Relaxed structures from a DFT study of N2 adsorbed on Si(100)-(2×1), with one Cl on each dimer atom

They can include metastable forms and reference structures, such as a clean host or a free molecule. Learned potentials proposed many of the starting structures, and made any amorphous part.

A slab (Cl8H16N2Si56), relaxed in r2SCAN+rVV10 with the first 32 atoms held:
82
Lattice="10.8715 0 0 0 10.8715 0 0 0 28" pbc="T T F"
H 0.805 0.805 5.004
H 6.24 0.804 5
H 1.913 1.913 5.004
H 7.35 1.914 5
H 3.523 3.523 5.004
H 8.958 3.522 5
H 4.63 4.63 5.004
H 10.068 4.632 5
H 0.804 6.24 5
H 6.241 6.241 5.004
H 7.348 7.348 5.004
H 1.914 7.35 5
H 3.522 8.958 5
H 8.959 8.959 5.004
H 4.632 10.068 5
H 10.066 10.066 5.004
Si 0 0 5.927
Si 5.436 0 5.927
Si 2.718 2.718 5.927
Si 8.154 2.718 5.927
Si 0 5.436 5.927
Si 5.436 5.436 5.927
Si 2.718 8.154 5.927
Si 8.154 8.154 5.927
Si 4.077 1.359 7.286
Si 9.513 1.359 7.286
Si 1.359 4.077 7.286
Si 6.795 4.077 7.286
Si 4.077 6.795 7.286
Si 9.513 6.795 7.286
Si 1.359 9.513 7.286
Si 6.795 9.513 7.286
Si 8.132 0.022 8.643
Si 5.458 2.696 8.643
Si 10.85 2.74 8.643
Si 8.176 5.414 8.643
Si 2.696 5.458 8.643
Si 0.022 8.132 8.643
Si 5.414 8.176 8.643
Si 2.74 10.85 8.643
Si 1.36 1.359 9.923
Si 4.077 4.077 9.923
Si 6.795 6.795 9.923
Si 9.513 9.513 9.923
Si 6.795 1.36 10.077
Si 9.513 4.077 10.077
Si 1.359 6.795 10.077
Si 4.078 9.513 10.078
Si 0 0 11.245
Si 2.719 2.718 11.245
Si 5.436 5.436 11.245
Si 8.154 8.154 11.245
Si 5.437 0.001 11.474
Si 8.154 2.718 11.474
Si 0.001 5.436 11.474
Si 2.718 8.154 11.474
Si 9.579 1.294 12.726
Si 4.012 1.425 12.726
Si 1.425 4.011 12.725
Si 6.73 4.143 12.726
Si 4.143 6.73 12.725
Si 9.448 6.861 12.725
Si 6.861 9.448 12.725
Si 1.294 9.579 12.726
Si 2.216 0.504 13.94
Si 0.504 2.215 13.939
Si 4.934 3.222 13.939
Si 3.222 4.933 13.937
Si 7.651 5.94 13.939
Si 5.939 7.651 13.939
Si 10.368 8.658 13.937
Si 8.658 10.369 13.938
Cl 2.712 0.004 15.874
Cl 0.007 2.714 15.873
Cl 5.43 2.727 15.875
Cl 2.722 5.428 15.872
Cl 8.149 5.445 15.874
Cl 5.439 8.15 15.873
Cl 10.862 8.16 15.874
Cl 8.162 10.865 15.874
N 2.964 8.395 18.364
N 2.219 7.627 18.586

A slab (Cl8H16N2Si56), relaxed in r2SCAN+rVV10 with the first 32 atoms held:
82
Lattice="10.8715 0 0 0 10.8715 0 0 0 28" pbc="T T F"
H 0.805 0.805 5.004
H 6.24 0.804 5
H 1.913 1.913 5.004
H 7.35 1.914 5
H 3.523 3.523 5.004
H 8.958 3.522 5
H 4.63 4.63 5.004
H 10.068 4.632 5
H 0.804 6.24 5
H 6.241 6.241 5.004
H 7.348 7.348 5.004
H 1.914 7.35 5
H 3.522 8.958 5
H 8.959 8.959 5.004
H 4.632 10.068 5
H 10.066 10.066 5.004
Si 0 0 5.927
Si 5.436 0 5.927
Si 2.718 2.718 5.927
Si 8.154 2.718 5.927
Si 0 5.436 5.927
Si 5.436 5.436 5.927
Si 2.718 8.154 5.927
Si 8.154 8.154 5.927
Si 4.077 1.359 7.286
Si 9.513 1.359 7.286
Si 1.359 4.077 7.286
Si 6.795 4.077 7.286
Si 4.077 6.795 7.286
Si 9.513 6.795 7.286
Si 1.359 9.513 7.286
Si 6.795 9.513 7.286
Si 8.132 0.022 8.643
Si 5.458 2.696 8.643
Si 10.85 2.74 8.643
Si 8.176 5.414 8.643
Si 2.696 5.458 8.643
Si 0.022 8.132 8.643
Si 5.414 8.176 8.643
Si 2.74 10.85 8.643
Si 1.359 1.359 9.922
Si 4.077 4.077 9.922
Si 6.795 6.795 9.922
Si 9.513 9.513 9.922
Si 6.795 1.359 10.077
Si 9.513 4.077 10.077
Si 1.359 6.795 10.077
Si 4.077 9.513 10.077
Si 0 0 11.244
Si 2.718 2.718 11.244
Si 5.436 5.436 11.244
Si 8.154 8.154 11.244
Si 5.436 0 11.474
Si 8.154 2.718 11.474
Si 0 5.436 11.474
Si 2.718 8.154 11.473
Si 9.578 1.294 12.725
Si 4.012 1.425 12.725
Si 1.425 4.011 12.725
Si 6.729 4.143 12.725
Si 4.143 6.729 12.724
Si 9.447 6.86 12.725
Si 6.861 9.447 12.725
Si 1.294 9.578 12.724
Si 2.215 0.503 13.937
Si 0.504 2.215 13.938
Si 4.932 3.222 13.938
Si 3.221 4.933 13.937
Si 7.65 5.94 13.938
Si 5.939 7.651 13.937
Si 10.368 8.657 13.937
Si 8.657 10.368 13.938
Cl 2.713 0.004 15.871
Cl 0.009 2.711 15.873
Cl 5.427 2.726 15.874
Cl 2.722 5.432 15.871
Cl 8.146 5.444 15.873
Cl 5.439 8.149 15.871
Cl 10.868 8.159 15.871
Cl 8.161 10.863 15.873
N 2.331 7.768 18.448
N 3.104 8.54 18.448
